Relaxed structures: amorphous Hf56Zr39Ti5 oxide

A learned potential made each cell by melting and quenching, and DFT then relaxed it at 0 K.

A cell of the glass, with its volume free (Hf19O68Ti2Zr13), relaxed in r2SCAN+rVV10:
102
Lattice="10.7612 0 0 0 10.7612 0 0 0 10.7612" pbc="T T T"
Hf 5.339 6.753 0.09
O 4.477 0.921 0.204
Zr 6.173 10.491 0.176
O 4.589 4.806 0.347
Zr 2.88 8.419 0.381
O 5.132 8.828 0.358
O 6.969 1.807 0.561
Hf 2.428 1.092 0.764
O 0.633 2.281 0.764
O 7.252 6.96 0.818
Zr 5.225 2.913 0.913
O 1.464 6.687 1.118
O 3.235 2.903 1.453
O 10.725 9.03 1.486
Zr 2.761 5.067 1.638
O 3.872 6.943 1.596
O 2.831 9.978 1.643
Hf 9.137 10.177 1.587
Ti 10.645 7.244 1.823
O 9.344 1.288 2.081
O 6.786 4.063 2.076
O 9.441 5.778 2.101
O 7.043 10.431 2.052
Zr 7.517 5.875 2.526
O 1.551 0.887 2.725
Hf 7.596 2.29 2.678
O 1.031 4.326 2.656
O 5.486 1.96 2.819
Hf 0.275 2.392 2.825
O 9.252 3.427 3.346
O 6.238 7.22 3.434
O 8.86 9.458 3.433
O 4.585 9.205 3.507
O 3.626 5.322 3.553
O 0.223 7.086 3.598
Hf 2.641 10.034 3.64
Hf 6.635 9.257 3.667
Zr 10.237 5.156 4.001
O 2.496 8.049 4.157
Hf 4.326 7.243 4.261
O 8.467 6.147 4.387
O 7.224 2.316 4.689
O 3.228 0.776 4.827
O 1.375 2.872 4.84
O 10.019 1.189 4.86
Hf 5.082 1.648 4.888
O 0.94 9.941 4.912
O 6.207 10.718 4.89
Zr 2.907 4.364 5.234
O 1.002 5.451 5.389
Hf 9.557 9.914 5.365
O 4.565 3.434 5.507
O 7.649 8.835 5.478
Zr 1.271 7.503 5.719
Zr 1.217 1.077 5.945
O 9.508 4.278 5.914
Zr 8.674 2.384 6.027
O 3.359 6.377 5.959
O 10.068 7.981 5.973
O 5.108 8.314 6.002
Hf 8.195 7.035 6.182
O 6.524 5.972 6.259
O 8.22 0.39 6.706
O 5.061 0.995 6.909
Zr 6.214 9.98 6.88
Hf 0.345 4.401 7.147
O 10.571 10.456 7.125
O 2.293 8.451 7.234
O 0.043 2.321 7.335
O 2.354 3.892 7.297
O 2.308 0.437 7.507
O 7.363 3.125 7.515
Hf 4.092 7.527 7.623
O 0.835 6.301 7.746
Zr 6.627 5.09 8.015
O 8.53 6.189 8.039
O 7.63 8.901 8.008
O 4.58 5.343 8.136
O 4.689 9.522 8.259
Hf 3.961 0.689 8.639
Hf 1.113 9.635 8.595
Hf 8.925 10.508 8.622
O 9.932 8.725 8.834
O 6.66 0.449 9.023
Hf 3.417 3.976 9.03
O 10.606 4.259 9.122
O 6.353 6.914 9.107
O 4.933 2.634 9.231
O 8.916 1.812 9.318
Ti 7.161 2.417 9.287
O 2.343 2.116 9.538
Hf 0.179 2.28 9.55
O 3.758 7.278 9.631
Hf 8.316 7.617 9.57
O 0.01 0.24 9.71
Zr 0.669 6.173 9.738
O 1.386 8.085 9.828
O 6.968 4.086 9.908
O 2.631 10.281 9.928
O 2.155 4.856 10.316
O 8.183 9.642 10.58
O 9.809 6.817 10.686

A cell of the glass, with its volume free (Hf19O66TiZr13), relaxed in r2SCAN+rVV10:
99
Lattice="10.7632 0 0 0 10.7632 0 0 0 10.7632" pbc="T T T"
Hf 4.794 1.025 0.157
O 5.756 7.633 0.212
Hf 7.807 8.131 0.352
O 1.263 4.873 0.522
O 6.658 1.073 0.565
Hf 10.002 5.773 0.554
O 8.701 10.017 0.641
O 0.876 9.959 0.796
O 4.316 5.856 1.519
O 4.241 10.411 1.478
O 10.498 1.383 1.556
O 4.346 2.395 1.604
Hf 1.064 3.01 1.618
O 0.497 7.137 1.564
O 9.964 4.12 1.782
O 8.751 7.064 1.774
Zr 5.284 4.14 1.926
Hf 2.275 6.165 1.884
Zr 4.888 8.569 1.863
O 6.859 9.122 2.081
Hf 7.705 0.232 2.267
O 7.145 4.472 2.271
O 2.991 8.108 2.315
O 2.059 1.584 2.644
O 2.277 4.243 2.773
Zr 0.905 10.65 2.786
O 9.577 10.037 3.084
O 5.97 1.177 3.205
O 8.327 1.957 3.316
Hf 9.877 7.789 3.267
Zr 8.701 3.892 3.357
Zr 3.945 1.244 3.508
O 0.841 8.748 3.839
O 2.878 10.361 3.944
O 4.746 4.261 4.008
O 2.196 6.421 3.959
O 4.979 8.472 4.007
O 9.655 5.929 4.115
Zr 2.854 8.374 4.386
O 7.451 10.513 4.529
O 0.387 0.637 4.648
O 10.52 3.61 4.63
Hf 2.834 4.634 4.691
O 8.656 8.333 4.707
Hf 6.913 1.672 5.053
O 7.326 3.728 5.103
O 2.585 2.597 5.171
Zr 6.671 8.659 5.245
Hf 9.475 10.266 5.246
O 4.867 1.404 5.408
O 6.717 6.722 5.497
Zr 0.583 2.213 5.839
Zr 5.856 5.039 5.83
O 8.901 1.424 5.895
Hf 10.249 5.267 5.89
O 3.921 5.869 5.97
O 1.408 5.297 6.269
O 10.638 8.995 6.441
O 2.719 8.431 6.493
O 5.618 9.4 6.901
O 8.216 9.539 6.864
Hf 3.665 1.955 7.02
O 4.89 3.54 7
O 9.823 3.719 7.143
O 3.163 0.037 7.234
O 0.135 0.77 7.221
O 9.236 6.428 7.256
O 6.86 1.504 7.436
Hf 2.603 6.533 7.476
Hf 1.351 9.845 7.534
O 1.872 2.74 7.573
O 6.614 5.105 7.839
Hf 9.053 1.903 7.926
Zr 9.545 8.282 8.093
Ti 4.143 9.286 8.148
O 1.005 7.549 8.293
Hf 6.962 10.308 8.285
O 4.276 7.402 8.44
Hf 5.97 3.297 8.699
Hf 8.517 5.093 8.666
O 2.919 5.118 8.896
O 4.486 1.931 9.033
O 8.59 0.394 9.132
O 7.946 3.214 9.106
O 7.721 8.568 9.115
O 0.037 9.766 9.114
O 2.579 9.403 9.201
Zr 1.292 3.659 9.334
O 5.216 10.148 9.393
O 10.477 2.139 9.474
O 10.378 4.916 9.473
Zr 4.449 6.174 10.118
O 9.95 7.643 10.162
O 8.092 5.974 10.35
O 5.375 4.317 10.396
Zr 1.153 8.331 10.389
Hf 10.167 0.399 10.555
O 2.01 2.468 10.717
O 2.745 7.086 10.741

A cell of the glass, with its volume free (Hf18O66Ti2Zr13), relaxed in r2SCAN+rVV10:
99
Lattice="10.6971 0 0 0 10.6971 0 0 0 10.6971" pbc="T T T"
O 5.546 1.288 0.035
O 4.404 4.31 0.039
O 8.22 7.927 0.237
Hf 9.022 3.242 0.363
O 8.373 1.199 0.584
O 5.649 6.734 0.605
O 8.092 5.07 0.769
O 0.008 7.237 0.785
O 0.271 2.225 0.915
Zr 3.72 6.205 0.881
O 2.007 5.063 0.955
Zr 4.333 2.556 1.167
Hf 6.667 0.219 1.375
O 10.443 10.027 1.572
O 6.158 3.53 1.696
Hf 8.78 6.697 1.729
O 5.923 9.154 1.661
O 3.405 8.03 1.787
Zr 1.809 9.368 1.841
Zr 0.961 3.855 2.289
Hf 9.892 1.056 2.448
O 8.913 2.934 2.407
O 2.668 0.261 2.491
O 10.259 5.302 2.518
O 5.306 1.231 2.654
O 3.133 3.067 2.742
O 7.905 0.599 3.041
O 4.345 5.899 2.964
O 7.088 7.004 2.966
Zr 5.16 7.867 3.043
Zr 7.068 2.869 3.412
O 9.448 7.727 3.355
O 0.6 2.307 3.501
O 1.353 8.321 3.586
O 1.748 5.039 3.861
Hf 0.35 6.567 4.01
Zr 3.673 1.154 4.082
Zr 3.686 4.522 4.267
O 7.667 4.477 4.416
O 3.957 9.106 4.366
O 10.023 0.539 4.516
O 5.143 3.085 4.551
O 6.869 9.346 4.736
Hf 7.93 7.524 4.759
O 2.053 0.208 5.139
Hf 8.214 0.09 5.15
O 5.57 7.283 5.185
O 7.211 1.799 5.271
O 9.554 6.125 5.316
O 2.804 2.641 5.377
Hf 2.074 8.902 5.433
Hf 0.797 1.772 5.465
O 4.82 0.564 5.746
O 1.135 7.085 5.837
O 9.235 8.869 5.879
Ti 8.274 4.713 6.13
Zr 5.205 9.245 6.07
O 0.827 3.629 6.343
O 3.909 5.127 6.274
Hf 5.672 2.394 6.514
O 7.582 6.549 6.519
O 9.033 3.201 6.655
O 6.484 4.257 6.874
O 3.431 8.543 6.941
Zr 5.687 6.209 7.029
Hf 10.164 7.276 7.111
O 0.874 9.183 7.144
O 8.34 0.321 7.216
O 0.208 1.036 7.24
Hf 2.606 3.834 7.279
Ti 9.966 10.148 7.532
O 5.975 8.309 7.722
O 9.49 5.523 7.819
O 4.108 2.589 7.881
O 6.113 1.124 8.085
Zr 10.403 3.753 8.098
O 1.541 5.231 8.269
O 9.147 8.532 8.412
O 2.494 0.169 8.502
O 1.538 2.812 8.747
Hf 2.462 8.819 8.811
O 6.172 6.124 8.994
O 0.603 7.628 8.987
Hf 4.286 0.847 9.147
Hf 7.859 1.092 9.177
O 9.652 2.255 9.283
O 10.016 10.607 9.386
O 4.414 9.442 9.547
Zr 1.034 1.217 9.725
O 7.356 3.17 9.749
Zr 6.202 8.273 9.841
O 2.928 7.042 9.924
O 7.135 10.073 10.034
Hf 1.032 5.964 10.074
O 10.372 4.522 10.209
Hf 9.989 8.761 10.304
Hf 6.363 4.779 10.506
O 1.493 9.596 10.488
O 3.011 1.631 10.58

A cell of the glass, with its volume free (Hf19O68Ti2Zr13), relaxed in r2SCAN+rVV10:
102
Lattice="10.7932 0 0 0 10.7932 0 0 0 10.7932" pbc="T T T"
O 6.601 9.044 0.177
O 6.188 0.762 0.303
O 3.744 8.312 0.296
Zr 1.314 1.398 0.678
O 8.142 3.09 0.688
O 0.05 3.089 0.836
O 5.567 3.148 0.861
Zr 1.906 4.628 0.852
Zr 5.549 7.421 1.018
O 9.052 7.83 1.121
O 2.746 2.836 1.234
Hf 10.319 9.304 1.266
O 3.63 5.462 1.424
O 9.425 5.456 1.441
Hf 4.46 1.499 1.48
O 8.898 0.069 1.697
O 6.579 5.801 1.718
Hf 6.958 10.292 1.827
Zr 3.016 9.154 2.073
O 2.314 0.341 2.245
O 1.102 8.49 2.26
Hf 6.952 3.387 2.429
O 4.843 10.304 2.375
O 6.822 8.297 2.494
Zr 9.999 3.799 2.576
O 1 5.005 2.618
Hf 8.159 6.735 2.601
O 6.334 1.48 2.733
O 4.211 7.547 2.776
O 0.293 1.795 2.872
O 9.785 9.289 3.313
O 4.071 1.958 3.39
O 8.639 2.436 3.431
Hf 4.095 5.338 3.369
O 8.17 4.825 3.582
Hf 9.493 0.557 3.796
O 5.651 4.148 3.833
Zr 2.13 1.727 3.957
O 2.678 3.903 4.145
O 7.502 10.526 4.107
O 2.606 8.945 4.156
Hf 5.272 0.602 4.424
Zr 0.579 8.663 4.408
O 10.553 3.961 4.633
O 5.393 6.478 4.631
Ti 1.281 5.056 4.711
O 7.991 7.132 4.712
O 0.587 10.741 4.678
O 2.867 6.238 4.889
O 0.102 6.671 4.93
Hf 4.131 8.004 4.986
O 3.28 0.371 5.083
Hf 6.893 5.312 5.225
O 5.456 9.439 5.222
Hf 7.45 9.049 5.558
O 9.188 1.241 5.834
O 1.34 2.004 5.873
O 9.472 8.971 5.897
Hf 9.219 3.26 5.955
O 7.23 3.368 6.008
O 5.518 1.476 6.105
Zr 1.794 10.697 6.423
Hf 9.606 7.052 6.482
O 1.204 8.775 6.508
O 1.491 4.749 6.582
O 8.577 5.295 6.619
O 5.614 5.187 6.956
Zr 3.382 5.581 7.021
O 4.019 7.568 6.955
O 7.407 7.578 7.233
O 7.434 10.23 7.247
Zr 5.577 3.002 7.332
O 3.606 3.593 7.525
Hf 1.661 2.851 7.625
O 10.254 3.065 7.665
O 0.24 0.167 7.824
Hf 9.06 0.509 7.788
O 2.839 1.123 7.768
O 10.407 7.277 8.26
Zr 7.126 5.749 8.565
O 5.186 9.429 8.654
O 2.894 6.12 8.818
Hf 0.43 9.104 8.812
O 2.498 9.439 8.751
O 5.488 1.659 8.873
Hf 4.073 0.254 9.016
Zr 7.197 8.892 8.982
O 6.529 3.866 9.055
Hf 3.826 7.875 9.051
O 9.14 9.689 9.097
O 8.451 1.815 9.201
O 8.904 4.94 9.33
O 1.141 2.461 9.557
O 5.589 6.874 9.61
O 8.061 7.173 9.674
Zr 9.896 3.309 9.79
O 0.562 5.129 10.211
Ti 6.77 2.396 10.325
Hf 9.853 6.516 10.41
O 0.39 8.059 10.542
O 0.442 10.577 10.705
O 3.305 0.657 10.756

A cell of the glass, with its volume free (Hf19O66TiZr13), relaxed in r2SCAN+rVV10:
99
Lattice="10.6189 0 0 0 10.6189 0 0 0 10.6189" pbc="T T T"
O 7.734 7.493 0.142
Hf 9.852 7.621 0.134
O 9.075 9.74 0.347
O 3.226 5.316 0.46
Hf 8.469 2.743 0.605
O 0.787 6.408 0.746
O 6.951 1.21 0.783
Zr 7.072 9.608 0.846
O 10.205 3.928 0.925
O 5.276 8.434 0.894
O 4.849 3.412 1.007
O 1.044 0.353 1.139
O 2.466 8.687 1.169
O 2.126 3.207 1.375
Hf 7.085 5.871 1.439
Hf 5.09 1.511 1.535
O 9.049 6.262 1.88
O 9.391 1.705 2.061
Hf 9.918 10.418 2.065
O 7.81 4.019 2.3
Zr 3.592 4.597 2.317
O 10.473 8.352 2.285
Hf 1.642 7.284 2.412
Zr 4.004 9.215 2.366
O 5.835 10.361 2.444
O 3.434 0.621 2.462
Zr 1.699 1.732 2.61
O 3.714 6.879 2.639
O 5.605 5.063 2.771
O 8.159 9.494 2.772
Hf 9.776 4.509 2.929
O 1.605 5.324 3.111
O 6.952 7.106 3.117
O 5.499 2.301 3.486
Zr 8.928 7.634 3.74
O 0.344 0.486 3.798
O 0.472 3.132 3.825
O 2.257 8.729 3.844
O 2.979 2.865 3.875
Hf 6.723 3.787 4.144
Hf 5.159 6.711 4.108
O 4.974 8.72 4.116
Ti 6.886 10.24 4.183
O 9.84 5.952 4.314
O 8.094 0.858 4.533
O 8.668 3.56 4.564
O 3.831 5.098 4.584
Hf 1.859 4.385 4.975
O 10.075 8.645 5.019
Zr 9.804 1.904 5.078
O 2.891 0.325 5.158
Hf 4.245 1.869 5.247
Hf 1.041 9.729 5.241
O 5.464 0.223 5.321
O 6.349 5.483 5.3
O 7.388 8.843 5.336
Hf 4.005 9.309 5.809
O 5.89 3.053 5.998
O 4.2 7.12 6.067
O 1.413 5.903 6.311
O 0.361 0.667 6.443
O 0.686 3.363 6.383
O 3.266 3.539 6.434
Hf 4.79 5.025 6.552
O 2.165 8.828 6.694
O 8.927 1.967 6.895
Zr 7.165 9.333 7.318
O 3.687 1.265 7.446
O 6.777 0.755 7.631
O 8.543 4.54 7.625
O 4.971 9.396 7.551
Zr 10.555 5.002 7.654
Hf 2.489 7.065 7.707
Hf 2.003 2.432 7.842
Zr 7.268 2.778 7.819
O 8.991 9.614 7.949
O 6.074 4.584 8.102
O 6.674 7.45 8.073
Zr 9.86 0.702 8.255
O 4.044 5.916 8.306
Hf 5.061 0.618 8.752
O 1.229 0.849 8.939
O 0.425 3.517 8.904
O 1.376 5.888 8.859
Zr 7.615 5.873 8.937
O 9.55 6.441 9.059
O 5.659 2.483 9.225
O 3.209 8.372 9.212
O 2.919 3.457 9.262
O 8.667 1.99 9.385
Zr 5.132 7.886 9.526
O 6.353 9.647 9.531
O 0.518 8.788 9.718
Hf 4.672 4.309 9.785
Zr 1.998 9.916 10.192
O 5.733 6.048 10.349
O 4.087 0.406 10.545
Hf 1.333 4.546 10.54
O 7.635 4.479 10.453

A cell of the glass, with its volume free (Hf18O66Ti2Zr13), relaxed in r2SCAN+rVV10:
99
Lattice="10.7527 0 0 0 10.7527 0 0 0 10.7527" pbc="T T T"
O 3.192 1.279 0.073
O 6.677 0.483 0.238
O 6.161 6.247 0.195
O 4.906 9.017 0.302
O 8.236 9.046 0.328
Hf 9.231 3.653 0.4
Ti 3.416 10.245 0.618
Hf 4.346 7.039 0.708
Hf 3.035 3.354 0.799
Zr 8.941 0.128 0.866
O 4.181 5.012 0.974
O 4.977 2.674 1.197
O 1.907 9.737 1.31
Zr 6.075 4.42 1.488
Hf 1.042 6.111 1.526
O 9.952 7.325 1.764
O 9.726 2.098 1.862
O 10.237 4.629 1.93
Hf 5.877 1.109 2.081
O 1.888 1.912 2.074
O 2.675 7.195 2.053
O 2.072 4.436 2.331
O 7.634 5.499 2.34
O 4.177 10.738 2.34
O 10.206 10.108 2.473
O 7.673 0.277 2.612
O 7.119 2.807 2.731
O 5.111 7.424 2.718
Zr 1.358 0.115 2.891
Zr 0.636 3.199 3.025
O 5.371 4.731 3.464
Hf 10.1 8.318 3.528
Hf 9.217 5.441 3.618
Hf 8.822 1.539 3.743
O 0.345 6.363 3.687
Hf 6.46 6.472 3.864
Hf 3.412 7.733 3.93
O 5.184 1.78 3.954
O 1.409 8.959 3.968
O 0.144 1.424 4.124
O 8.34 7.353 4.055
O 9.567 3.547 4.282
Ti 6.164 3.392 4.492
O 1.497 3.655 4.808
O 2.163 0.456 4.898
O 7.47 4.871 4.957
O 4.102 9.314 5.027
O 8.944 10.658 4.979
Zr 4.222 0.587 5.17
O 2.654 6.492 5.174
O 5.277 7.034 5.335
O 7.637 2.183 5.368
O 10.272 8.331 5.681
O 9.863 5.699 5.781
O 5.147 3.482 5.942
Hf 1.201 5.411 5.867
Hf 0.935 9.692 5.934
O 5.916 10.737 6.145
Zr 1.426 2.161 6.212
Zr 8.786 3.858 6.386
Hf 7.844 0.301 6.529
Zr 5.578 8.644 6.496
O 7.608 8.759 6.542
O 3.348 1.443 6.801
O 0.108 0.506 6.942
O 10.722 3.503 6.977
O 2.487 4.047 6.982
Zr 9.016 7.343 7.081
O 2.086 8.784 7.106
O 8.288 5.388 7.635
O 8.467 2.064 7.72
Zr 4.507 4.24 7.671
O 1.207 6.017 7.89
O 5.35 5.936 8.095
O 6.273 3.588 8.445
O 5.24 8.822 8.355
O 1.449 1.989 8.456
O 10.212 8.041 8.506
O 7.691 10.65 8.59
O 5.224 0.984 8.843
Zr 10.237 1.336 8.85
Hf 1.385 4.159 8.809
Hf 3.261 0.999 8.851
O 7.699 7.538 9.028
Zr 1.781 7.942 8.961
Hf 6.99 5.506 9.231
Hf 6.928 1.865 9.313
O 3.371 3.46 9.354
O 2.748 9.906 9.458
O 10.447 3.3 9.637
O 3.258 7.037 9.817
Zr 6.558 9.33 9.759
O 10.448 10.688 10.195
O 8.729 1.755 10.339
O 8.973 5.576 10.357
Hf 9.423 7.515 10.42
O 7.241 3.712 10.649
O 0.701 7.292 10.589
O 1.562 4.72 10.726
